Relaxed structures: P-3m1 MgO2H2(0001) on P63/mmc CuAlO2(10-10)

7 cells of MgO2H2(0001) on 2 of CuAlO2(10-10), with [1-100] along [1-210]; the film is strained by +4.9% and +3.5% in the plane and −1.4% along its normal. The learned potential PET-MAD placed the film on the substrate, for up to three pairs of terminations. DFT then relaxed up to 6 Å on each side of the interface, with the rest of the substrate held and the rest of the film rigid, and the same atoms of each slab alone.

The interface (32 Al, 32 Cu, 56 H, 28 Mg and 120 O atoms), relaxed in r2SCAN+rVV10:
268
Lattice="-5.667 0 0 -2.8335 -11.297 0 0 0 51.84" pbc="T T F"
O -5.667 -10.336 6.826
O -2.834 -10.336 6.826
Cu -5.667 -8.478 6.797
Cu -2.833 -8.478 6.797
O -5.669 -6.619 6.827
O -2.836 -6.619 6.827
Al -7.084 -11.094 7.645
Al -4.251 -11.094 7.645
Al -7.085 -5.86 7.644
Al -4.252 -5.86 7.644
O -5.669 -4.701 8.354
O -2.836 -4.701 8.354
O -5.668 -0.954 8.356
O -2.834 -0.954 8.356
Cu -5.669 -2.828 8.454
Cu -2.836 -2.828 8.454
O -7.083 -10.332 9.332
O -4.25 -10.332 9.332
Cu -7.085 -8.475 9.33
Cu -4.251 -8.475 9.33
O -7.085 -6.618 9.332
O -4.251 -6.618 9.332
Al -5.668 -5.627 10.09
Al -2.835 -5.627 10.09
Al -5.667 -0.024 10.091
Al -2.834 -0.024 10.091
O -4.251 -4.673 10.903
O -1.417 -4.673 10.903
Cu -4.249 -2.825 10.895
Cu -1.416 -2.825 10.895
O -4.25 -0.978 10.905
O -1.417 -0.978 10.905
O -5.667 -10.341 11.736
O -2.833 -10.341 11.736
Cu -5.667 -8.473 11.733
Cu -2.833 -8.473 11.733
O -5.668 -6.606 11.736
O -2.834 -6.606 11.736
Al -4.25 -5.649 12.553
Al -1.417 -5.649 12.553
Al -4.25 0 12.553
Al -1.417 0 12.553
O -5.667 -4.686 13.371
O -2.833 -4.686 13.371
Cu -5.667 -2.824 13.371
Cu -2.833 -2.824 13.371
O -5.667 -0.963 13.371
O -2.833 -0.963 13.371
O -7.084 -10.334 14.189
O -4.25 -10.334 14.189
Cu -7.084 -8.473 14.189
Cu -4.25 -8.473 14.189
O -7.084 -6.611 14.189
O -4.25 -6.611 14.189
Al -5.667 -5.649 15.007
Al -2.833 -5.649 15.007
Al -2.834 0 15.007
Al 0 0 15.007
O -4.25 -4.686 15.825
O -1.417 -4.686 15.825
Cu -4.25 -2.824 15.825
Cu -1.417 -2.824 15.825
O -4.25 -0.963 15.825
O -1.417 -0.963 15.825
O -5.667 -10.334 16.643
O -2.833 -10.334 16.643
Cu -5.667 -8.473 16.643
Cu -2.833 -8.473 16.643
O -5.667 -6.611 16.643
O -2.833 -6.611 16.643
Al -4.25 -5.649 17.461
Al -1.417 -5.649 17.461
Al -4.25 0 17.461
Al -1.417 0 17.461
O -5.667 -4.686 18.279
O -2.833 -4.686 18.279
Cu -5.667 -2.824 18.279
Cu -2.833 -2.824 18.279
O -5.667 -0.963 18.279
O -2.833 -0.963 18.279
O -7.084 -10.334 19.097
O -4.25 -10.334 19.097
Cu -7.084 -8.473 19.097
Cu -4.25 -8.473 19.097
O -7.084 -6.611 19.097
O -4.25 -6.611 19.097
Al -5.667 -5.649 19.915
Al -2.833 -5.649 19.915
Al -2.834 0 19.915
Al 0 0 19.915
O -4.249 -4.693 20.734
O -1.416 -4.694 20.735
Cu -4.249 -2.824 20.739
Cu -1.416 -2.824 20.739
O -4.249 -0.954 20.735
O -1.416 -0.955 20.735
O -5.665 -10.32 21.565
O -2.832 -10.32 21.565
Cu -5.665 -8.472 21.564
Cu -2.832 -8.472 21.564
O -5.666 -6.625 21.566
O -2.832 -6.625 21.566
Al -7.081 -11.272 22.375
Al -4.248 -11.272 22.374
Al -7.081 -5.672 22.375
Al -4.248 -5.672 22.374
O -5.663 -4.684 23.139
O -2.831 -4.683 23.138
O -5.665 -0.964 23.139
O -2.83 -0.964 23.14
Cu -5.664 -2.824 23.152
Cu -2.831 -2.823 23.152
Cu -7.081 -8.472 24.002
Cu -4.247 -8.472 24.003
O -7.08 -10.339 24.104
O -4.246 -10.339 24.105
O -7.08 -6.604 24.104
O -4.246 -6.604 24.105
Al -5.661 -5.452 24.81
Al -2.829 -5.452 24.809
Al -5.662 -0.195 24.808
Al -2.828 -0.194 24.81
O -4.245 -4.695 25.636
O -1.413 -4.69 25.627
O -4.246 -0.955 25.627
O -1.411 -0.951 25.635
Cu -4.259 -2.82 25.66
Cu -1.425 -2.826 25.659
H -6.564 -8.455 27.427
H -3.813 -10.165 27.457
H -3.815 -6.734 27.46
H -6.607 -5.077 27.51
H -3.699 -3.972 27.541
H -0.871 -1.652 27.539
H -3.776 -0.544 27.508
O -3.692 -10.087 28.404
O -6.514 -8.454 28.384
O -3.692 -6.821 28.406
O -3.662 -3.628 28.439
O -0.829 -1.986 28.44
O -6.507 -5.223 28.456
O -3.674 -0.389 28.452
Mg -7.463 -10.081 29.399
Mg -4.633 -8.454 29.396
Mg -1.796 -6.829 29.401
Mg -1.793 -3.615 29.432
Mg -4.628 -1.998 29.43
Mg -4.642 -5.22 29.473
Mg -1.809 -0.393 29.469
O -5.581 -10.055 30.431
O -2.746 -8.455 30.392
O -5.581 -6.856 30.434
O -2.747 -5.247 30.464
O -5.579 -3.595 30.457
O -2.747 -2.017 30.456
O -5.581 -0.365 30.462
H -5.588 -10.031 31.393
H -2.759 -8.456 31.355
H -5.587 -6.881 31.396
H -2.709 -5.266 31.426
H -5.583 -3.557 31.419
H -2.752 -2.055 31.418
H -5.544 -0.347 31.423
H -3.698 -10.079 32.01
H -6.547 -8.455 32.01
H -3.698 -6.832 32.01
H -6.505 -5.218 32.01
H -3.694 -3.649 32.01
H -0.862 -1.965 32.01
H -3.673 -0.396 32.01
O -3.688 -10.069 32.972
O -6.522 -8.455 32.972
O -3.688 -6.841 32.972
O -6.522 -5.228 32.972
O -3.688 -3.614 32.972
O -0.855 -2 32.972
O -3.688 -0.386 32.972
Mg -7.465 -10.069 33.98
Mg -4.632 -8.455 33.98
Mg -1.798 -6.841 33.98
Mg -4.632 -5.227 33.98
Mg -1.798 -3.614 33.98
Mg -4.632 -2 33.98
Mg -1.798 -0.386 33.98
O -5.576 -10.07 34.986
O -2.743 -8.456 34.986
O -5.576 -6.842 34.986
O -2.743 -5.228 34.986
O -5.576 -3.614 34.986
O -2.743 -2 34.986
O -5.576 -0.386 34.986
H -5.572 -10.071 35.952
H -2.739 -8.457 35.952
H -5.572 -6.843 35.952
H -2.739 -5.229 35.952
H -5.572 -3.616 35.952
H -2.739 -2.002 35.952
H -5.572 -0.388 35.952
H -3.693 -10.07 36.515
H -6.526 -8.456 36.515
H -3.693 -6.842 36.515
H -6.526 -5.228 36.515
H -3.693 -3.615 36.515
H -0.859 -2.001 36.515
H -3.693 -0.387 36.515
O -3.688 -10.069 37.481
O -6.522 -8.455 37.481
O -3.688 -6.841 37.481
O -6.522 -5.228 37.481
O -3.688 -3.614 37.481
O -0.855 -2 37.481
O -3.688 -0.386 37.481
Mg -7.465 -10.069 38.489
Mg -4.632 -8.455 38.489
Mg -1.798 -6.841 38.489
Mg -4.632 -5.227 38.489
Mg -1.798 -3.614 38.489
Mg -4.632 -2 38.489
Mg -1.798 -0.386 38.489
O -5.576 -10.07 39.495
O -2.743 -8.456 39.495
O -5.576 -6.842 39.495
O -2.743 -5.228 39.495
O -5.576 -3.614 39.495
O -2.743 -2 39.495
O -5.576 -0.386 39.495
H -5.572 -10.071 40.462
H -2.739 -8.457 40.462
H -5.572 -6.843 40.462
H -2.739 -5.229 40.462
H -5.572 -3.616 40.462
H -2.739 -2.002 40.462
H -5.572 -0.388 40.462
H -3.687 -10.073 41.087
H -6.521 -8.459 41.087
H -3.687 -6.845 41.087
H -6.521 -5.231 41.087
H -3.687 -3.617 41.087
H -0.854 -2.003 41.087
H -3.687 -0.39 41.087
O -3.678 -10.073 42.047
O -6.512 -8.459 42.047
O -3.678 -6.845 42.047
O -6.512 -5.231 42.047
O -3.678 -3.617 42.047
O -0.845 -2.003 42.047
O -3.678 -0.39 42.047
Mg -7.459 -10.071 43.063
Mg -4.625 -8.457 43.063
Mg -1.792 -6.843 43.063
Mg -4.625 -5.229 43.063
Mg -1.792 -3.615 43.063
Mg -4.625 -2.002 43.063
Mg -1.792 -0.388 43.063
O -5.572 -10.072 44.053
O -2.738 -8.458 44.053
O -5.572 -6.844 44.053
O -2.738 -5.23 44.053
O -5.572 -3.616 44.053
O -2.738 -2.002 44.053
O -5.572 -0.389 44.053
H -5.562 -10.077 45.01
H -2.728 -8.463 45.01
H -5.562 -6.849 45.01
H -2.728 -5.236 45.01
H -5.562 -3.622 45.01
H -2.728 -2.008 45.01
H -5.562 -0.394 45.01

The strained slab of P-3m1 MgO2H2(0001) alone (56 H, 28 Mg and 56 O atoms), relaxed in r2SCAN+rVV10:
140
Lattice="-5.667 0 0 -2.8335 -11.297 0 0 0 30.72" pbc="T T F"
H -3.687 -10.07 6.585
H -6.52 -8.456 6.585
H -3.687 -6.842 6.585
H -6.52 -5.228 6.586
H -3.687 -3.614 6.585
H -0.853 -2 6.586
H -3.687 -0.386 6.585
O -3.682 -10.068 7.543
O -6.515 -8.454 7.543
O -3.682 -6.84 7.543
O -6.515 -5.226 7.543
O -3.682 -3.613 7.543
O -0.848 -1.999 7.543
O -3.682 -0.385 7.543
Mg -7.462 -10.068 8.544
Mg -4.628 -8.454 8.544
Mg -1.795 -6.84 8.544
Mg -4.628 -5.226 8.544
Mg -1.795 -3.612 8.544
Mg -4.628 -1.999 8.544
Mg -1.795 -0.385 8.544
O -5.573 -10.068 9.557
O -2.739 -8.454 9.557
O -5.573 -6.84 9.557
O -2.739 -5.226 9.557
O -5.573 -3.612 9.557
O -2.739 -1.999 9.557
O -5.573 -0.385 9.557
H -5.568 -10.069 10.519
H -2.735 -8.455 10.519
H -5.568 -6.841 10.519
H -2.735 -5.227 10.52
H -5.568 -3.613 10.519
H -2.735 -1.999 10.52
H -5.568 -0.385 10.519
H -3.688 -10.069 11.136
H -6.521 -8.455 11.136
H -3.688 -6.841 11.136
H -6.521 -5.227 11.136
H -3.688 -3.614 11.136
H -0.854 -2 11.136
H -3.688 -0.386 11.136
O -3.683 -10.069 12.099
O -6.517 -8.455 12.099
O -3.683 -6.841 12.099
O -6.517 -5.227 12.099
O -3.683 -3.613 12.099
O -0.85 -2 12.099
O -3.683 -0.386 12.099
Mg -7.46 -10.069 13.107
Mg -4.627 -8.455 13.107
Mg -1.793 -6.841 13.107
Mg -4.627 -5.227 13.107
Mg -1.793 -3.613 13.107
Mg -4.627 -1.999 13.107
Mg -1.793 -0.385 13.107
O -5.571 -10.069 14.113
O -2.738 -8.456 14.113
O -5.571 -6.842 14.113
O -2.738 -5.228 14.113
O -5.571 -3.614 14.113
O -2.738 -2 14.113
O -5.571 -0.386 14.113
H -5.567 -10.071 15.079
H -2.734 -8.457 15.079
H -5.567 -6.843 15.079
H -2.734 -5.229 15.079
H -5.567 -3.615 15.079
H -2.734 -2.001 15.079
H -5.567 -0.388 15.079
H -3.688 -10.07 15.642
H -6.522 -8.456 15.642
H -3.688 -6.842 15.642
H -6.522 -5.228 15.642
H -3.688 -3.614 15.642
H -0.855 -2 15.642
H -3.688 -0.386 15.642
O -3.683 -10.069 16.608
O -6.517 -8.455 16.608
O -3.683 -6.841 16.608
O -6.517 -5.227 16.608
O -3.683 -3.613 16.608
O -0.85 -2 16.608
O -3.683 -0.386 16.608
Mg -7.46 -10.069 17.616
Mg -4.627 -8.455 17.616
Mg -1.793 -6.841 17.616
Mg -4.627 -5.227 17.616
Mg -1.793 -3.613 17.616
Mg -4.627 -1.999 17.616
Mg -1.793 -0.385 17.616
O -5.571 -10.069 18.622
O -2.738 -8.456 18.622
O -5.571 -6.842 18.622
O -2.738 -5.228 18.622
O -5.571 -3.614 18.622
O -2.738 -2 18.622
O -5.571 -0.386 18.622
H -5.567 -10.071 19.588
H -2.734 -8.457 19.588
H -5.567 -6.843 19.588
H -2.734 -5.229 19.588
H -5.567 -3.615 19.588
H -2.734 -2.001 19.588
H -5.567 -0.388 19.588
H -3.682 -10.072 20.213
H -6.516 -8.459 20.213
H -3.682 -6.845 20.213
H -6.516 -5.231 20.213
H -3.682 -3.617 20.213
H -0.849 -2.003 20.213
H -3.682 -0.389 20.213
O -3.673 -10.072 21.174
O -6.507 -8.459 21.174
O -3.673 -6.845 21.174
O -6.507 -5.231 21.174
O -3.673 -3.617 21.174
O -0.84 -2.003 21.174
O -3.673 -0.389 21.174
Mg -7.454 -10.07 22.19
Mg -4.62 -8.457 22.19
Mg -1.787 -6.843 22.19
Mg -4.62 -5.229 22.19
Mg -1.787 -3.615 22.19
Mg -4.621 -2.001 22.19
Mg -1.787 -0.387 22.19
O -5.567 -10.072 23.18
O -2.733 -8.458 23.18
O -5.567 -6.844 23.18
O -2.733 -5.23 23.18
O -5.567 -3.616 23.18
O -2.733 -2.002 23.18
O -5.567 -0.388 23.18
H -5.557 -10.077 24.137
H -2.723 -8.463 24.137
H -5.557 -6.849 24.137
H -2.723 -5.235 24.137
H -5.557 -3.621 24.137
H -2.723 -2.008 24.137
H -5.557 -0.394 24.137
